Relaxed point defects in Zn3S2F2 (I-4m2)

Each is one defect in a periodic cell, named by the atoms that it adds and removes. Nearby atoms may have rearranged, and its site needn't be the most stable one. Unless it was free, the lattice is the bulk crystal's, which may come from another functional.

O in place of one F atom (F35OS36Zn54, charge -1), relaxed in r2SCAN+rVV10:
126
Lattice="11.7036 0 0 0 11.7036 0 5.8518 5.8518 15.3067" pbc="T T T"
Zn 3.897 0.006 -0.001
Zn 11.701 0.008 0.011
Zn 3.898 3.903 -0.001
Zn 11.7 3.907 0.009
S 3.9 1.953 1.284
S 7.798 1.954 1.283
S 11.701 1.956 1.289
S 3.901 5.859 1.273
S 7.794 5.858 1.275
S 11.702 5.863 1.28
S 3.902 9.748 1.27
S 7.793 9.747 1.269
S 11.7 9.744 1.274
Zn 1.948 1.938 2.608
Zn 5.849 1.942 2.586
Zn 9.751 1.938 2.61
Zn 1.949 5.838 2.585
Zn 5.847 5.838 2.576
Zn 9.75 5.838 2.584
Zn 1.948 9.751 2.578
Zn 5.847 9.759 2.57
Zn 9.748 9.75 2.577
S 1.946 3.909 3.846
S 9.755 3.911 3.847
S 5.839 7.799 3.844
S 1.949 11.676 3.845
S 9.753 11.674 3.846
S 5.848 3.9 3.864
S 1.944 7.797 3.856
S 9.734 7.798 3.855
S 5.849 11.693 3.866
Zn 3.875 3.893 5.06
Zn 7.822 3.892 5.058
Zn 3.893 7.797 5.068
Zn 7.78 7.798 5.065
Zn 11.686 7.806 5.058
Zn 3.876 11.701 5.062
Zn 7.823 11.702 5.061
Zn 11.704 3.741 5.17
Zn 11.703 11.87 5.161
F 3.92 5.848 5.601
F 7.776 5.849 5.599
F 11.698 5.811 5.57
F 3.922 9.744 5.601
F 7.773 9.744 5.602
F 11.702 9.798 5.568
F 3.949 13.648 5.607
F 7.751 13.648 5.606
O 11.696 13.655 5.706
F 11.702 7.807 7.135
F 3.898 3.898 7.183
F 7.802 3.898 7.181
F 3.957 7.793 7.178
F 7.752 7.793 7.177
F 3.895 11.689 7.185
F 7.812 11.689 7.185
F 11.717 3.986 7.389
F 11.703 11.627 7.384
Zn 3.909 5.84 7.646
Zn 7.806 5.84 7.644
Zn 11.708 5.887 7.627
Zn 3.91 9.742 7.646
Zn 7.806 9.741 7.646
Zn 11.708 9.727 7.626
Zn 11.71 13.657 7.592
Zn 3.908 13.644 7.652
Zn 7.808 13.644 7.65
F 5.856 5.841 8.122
F 9.739 5.936 8.127
F 13.676 5.947 8.126
F 9.739 9.662 8.128
F 13.675 9.664 8.125
F 5.856 9.765 8.124
F 5.856 13.654 8.114
F 9.714 13.667 8.161
F 13.702 13.654 8.158
F 3.909 5.828 9.703
F 7.797 5.83 9.702
F 11.703 5.941 9.7
F 11.705 9.676 9.698
F 3.91 9.775 9.703
F 7.798 9.771 9.703
F 7.782 13.647 9.722
F 11.704 13.649 9.664
F 3.924 13.653 9.723
Zn 5.852 5.857 10.232
Zn 9.756 5.867 10.218
Zn 13.647 5.868 10.213
Zn 5.853 9.772 10.235
Zn 9.758 9.751 10.217
Zn 13.648 9.755 10.213
Zn 5.852 13.668 10.239
Zn 9.763 13.662 10.199
Zn 13.64 13.663 10.195
S 5.857 7.811 11.436
S 13.674 7.81 11.443
S 9.765 11.706 11.424
S 13.658 11.708 11.42
S 9.765 15.613 11.424
S 13.656 15.614 11.418
S 9.747 7.806 11.45
S 5.855 11.712 11.453
S 5.856 15.617 11.453
Zn 7.804 7.807 12.729
Zn 11.716 7.804 12.713
Zn 15.617 7.806 12.727
Zn 7.821 11.703 12.711
Zn 11.717 11.704 12.707
Zn 15.598 11.702 12.716
Zn 7.822 15.605 12.712
Zn 11.716 15.604 12.707
Zn 15.596 15.607 12.715
S 11.698 5.849 14.003
S 7.8 5.851 14.01
S 15.604 5.853 14.014
S 7.799 9.759 14.015
S 11.701 9.758 14.006
S 15.603 9.756 14.015
S 7.803 13.654 14.003
S 11.699 13.654 13.998
S 15.593 13.656 14.001
Zn 13.647 5.858 15.305
Zn 13.649 9.756 15.304
Zn 9.753 13.655 15.291
Zn 13.641 13.655 15.289
Zn 17.547 13.654 15.289

O in place of one F atom (F35OS36Zn54, charge +1), relaxed in r2SCAN+rVV10:
126
Lattice="11.7036 0 0 0 11.7036 0 5.8518 5.8518 15.3067" pbc="T T T"
Zn 11.701 3.904 -0.001
S 3.899 1.952 1.279
S 7.799 1.951 1.279
S 11.701 1.951 1.281
S 7.806 5.846 1.286
S 3.904 5.859 1.278
S 11.699 5.858 1.277
S 3.892 9.76 1.284
S 7.795 9.752 1.277
S 11.695 9.75 1.276
Zn 1.946 1.94 2.597
Zn 5.85 1.941 2.586
Zn 9.756 1.935 2.593
Zn 5.852 5.84 2.586
Zn 9.765 5.84 2.593
Zn 1.947 5.854 2.579
Zn 1.933 9.743 2.587
Zn 5.847 9.748 2.582
Zn 9.75 9.739 2.584
S 1.952 3.911 3.83
S 9.76 3.889 3.849
S 5.841 7.797 3.849
S 9.731 11.683 3.832
S 5.85 3.892 3.857
S 1.945 7.801 3.856
S 9.737 7.791 3.85
S 1.927 11.691 3.852
S 5.836 11.698 3.856
Zn 3.886 3.9 5.077
Zn 7.814 3.894 5.076
Zn 3.895 7.801 5.081
Zn 7.787 7.799 5.077
Zn 11.687 7.804 5.064
Zn 3.873 11.705 5.075
Zn 7.796 11.701 5.077
Zn 11.728 3.767 5.163
Zn 11.661 11.838 5.16
F 3.913 5.849 5.599
F 7.802 5.846 5.595
F 11.696 5.806 5.557
F 7.785 9.748 5.597
F 3.905 9.752 5.596
F 11.687 9.798 5.556
F 7.774 13.648 5.598
F 3.916 13.652 5.597
O 11.681 13.654 5.659
F 11.704 7.806 7.126
F 3.901 3.899 7.177
F 7.793 3.898 7.173
F 3.946 7.798 7.176
F 7.761 7.794 7.174
F 3.899 11.696 7.175
F 7.803 11.695 7.177
F 11.734 3.971 7.325
F 11.689 11.642 7.323
Zn 11.71 5.882 7.63
Zn 11.708 9.73 7.628
Zn 11.703 13.657 7.587
Zn 3.911 5.845 7.655
Zn 7.808 5.843 7.652
Zn 3.91 9.746 7.652
Zn 7.807 9.743 7.652
Zn 3.907 13.648 7.654
Zn 7.807 13.647 7.655
F 5.858 5.843 8.131
F 9.747 5.914 8.126
F 13.672 5.928 8.127
F 9.745 9.683 8.127
F 13.669 9.689 8.123
F 5.857 9.768 8.13
F 13.682 13.65 8.133
F 5.856 13.654 8.124
F 9.728 13.675 8.141
F 3.907 5.828 9.713
F 7.804 5.829 9.71
F 11.705 5.919 9.7
F 11.705 9.695 9.699
F 3.905 9.772 9.71
F 7.802 9.767 9.711
F 7.795 13.647 9.722
F 11.704 13.646 9.663
F 3.913 13.652 9.718
Zn 5.855 5.854 10.232
Zn 9.76 5.863 10.217
Zn 13.648 5.866 10.213
Zn 5.852 9.77 10.232
Zn 9.759 9.754 10.216
Zn 13.647 9.759 10.21
Zn 5.852 13.664 10.231
Zn 9.767 13.661 10.195
Zn 13.639 13.663 10.186
S 5.862 7.81 11.447
S 13.67 7.81 11.45
S 9.773 11.71 11.439
S 13.654 11.714 11.434
S 9.774 15.606 11.438
S 13.654 15.605 11.433
S 9.758 7.808 11.455
S 5.859 11.712 11.463
S 5.86 15.61 11.463
Zn 7.812 7.803 12.72
Zn 11.719 7.802 12.711
Zn 15.618 7.804 12.718
Zn 7.825 11.703 12.712
Zn 11.718 11.701 12.715
Zn 15.601 11.702 12.714
Zn 7.826 15.608 12.712
Zn 11.72 15.608 12.715
Zn 15.602 15.608 12.714
S 7.797 5.854 14.021
S 11.702 5.856 14.023
S 15.601 5.853 14.019
S 11.701 9.748 14.022
S 7.801 9.755 14.019
S 15.603 9.752 14.021
S 7.804 13.657 14.013
S 11.704 13.656 14.019
S 15.595 13.654 14.012
Zn 9.745 5.854 15.299
Zn 13.652 5.853 15.301
Zn 17.549 5.855 15.305
Zn 9.748 9.758 15.303
Zn 13.654 9.756 15.3
Zn 5.845 13.657 15.291
Zn 9.749 13.659 15.302
Zn 13.653 13.657 15.305

O in place of one F atom (F35OS36Zn54, atomic moments summing to 0.8 μB), loosely relaxed in r2SCAN+rVV10:
126
Lattice="11.7036 0 0 0 11.7036 0 5.8518 5.8518 15.3067" pbc="T T T"
Zn 7.799 7.805 -0.001
S 3.902 1.953 1.284
S 7.797 1.952 1.284
S 11.702 1.952 1.284
S 7.803 5.848 1.291
S 3.899 5.853 1.287
S 11.7 5.858 1.283
S 3.894 9.759 1.289
S 7.8 9.756 1.287
S 11.699 9.75 1.282
Zn 1.95 1.94 2.583
Zn 5.85 1.94 2.587
Zn 9.751 1.937 2.582
Zn 5.85 5.84 2.584
Zn 9.761 5.843 2.59
Zn 1.943 5.851 2.582
Zn 1.937 9.739 2.586
Zn 5.848 9.748 2.58
Zn 9.756 9.737 2.586
S 1.948 3.899 3.847
S 5.846 3.894 3.864
S 9.752 3.888 3.858
S 1.944 7.796 3.869
S 5.842 7.796 3.855
S 9.739 7.793 3.865
S 1.938 11.695 3.857
S 5.843 11.695 3.864
S 9.74 11.69 3.851
Zn 11.71 3.778 5.137
Zn 3.886 3.896 5.071
Zn 7.804 3.895 5.072
Zn 3.897 7.799 5.076
Zn 7.784 7.799 5.073
Zn 11.689 7.803 5.062
Zn 3.882 11.702 5.071
Zn 7.797 11.701 5.073
Zn 11.683 11.828 5.134
F 3.908 5.846 5.601
F 7.795 5.846 5.599
F 11.697 5.803 5.568
F 7.789 9.749 5.601
F 3.906 9.75 5.6
F 11.693 9.8 5.567
F 3.922 13.65 5.604
F 7.771 13.649 5.605
O 11.689 13.654 5.665
F 11.703 7.803 7.126
F 3.886 3.897 7.18
F 7.812 3.898 7.179
F 3.953 7.796 7.176
F 7.758 7.795 7.175
F 3.889 11.695 7.18
F 7.821 11.695 7.182
F 11.722 3.96 7.327
F 11.701 11.647 7.324
Zn 11.71 5.877 7.63
Zn 11.709 9.73 7.628
Zn 11.708 13.653 7.607
Zn 3.91 5.843 7.652
Zn 7.808 5.843 7.65
Zn 3.91 9.744 7.651
Zn 7.807 9.743 7.651
Zn 3.911 13.646 7.657
Zn 7.807 13.647 7.657
F 5.857 5.837 8.122
F 9.747 5.919 8.123
F 13.67 5.931 8.122
F 9.747 9.679 8.123
F 13.67 9.681 8.119
F 5.857 9.774 8.122
F 5.857 13.659 8.112
F 9.73 13.667 8.142
F 13.684 13.651 8.136
F 3.907 5.823 9.703
F 7.802 5.826 9.702
F 11.705 5.916 9.693
F 11.706 9.699 9.692
F 3.907 9.78 9.702
F 7.802 9.776 9.703
F 3.916 13.653 9.715
F 7.79 13.65 9.716
F 11.703 13.65 9.663
Zn 5.853 5.855 10.233
Zn 9.758 5.865 10.222
Zn 13.649 5.867 10.217
Zn 5.853 9.773 10.235
Zn 9.76 9.754 10.22
Zn 13.649 9.757 10.215
Zn 5.853 13.669 10.239
Zn 9.761 13.662 10.208
Zn 13.642 13.664 10.2
S 5.86 7.811 11.435
S 9.755 7.809 11.447
S 13.67 7.81 11.442
S 9.77 11.709 11.431
S 13.654 11.712 11.425
S 9.77 15.609 11.431
S 13.653 15.61 11.425
S 5.857 11.715 11.454
S 5.856 15.614 11.456
Zn 7.809 7.805 12.722
Zn 11.718 7.804 12.714
Zn 15.619 7.805 12.721
Zn 7.822 11.704 12.712
Zn 11.717 11.703 12.714
Zn 15.6 11.703 12.715
Zn 7.822 15.606 12.713
Zn 11.717 15.605 12.715
Zn 15.597 15.607 12.716
S 7.798 5.853 14.015
S 11.7 5.853 14.016
S 15.601 5.853 14.015
S 7.8 9.758 14.016
S 11.7 9.754 14.016
S 15.602 9.755 14.016
S 7.805 13.655 14.01
S 11.702 13.655 14.017
S 15.594 13.655 14.009
Zn 9.746 5.855 15.3
Zn 13.65 5.854 15.3
Zn 17.55 5.854 15.304
Zn 9.747 9.758 15.301
Zn 13.651 9.757 15.3
Zn 17.551 9.758 15.304
Zn 9.747 13.658 15.305
Zn 17.548 13.657 15.291
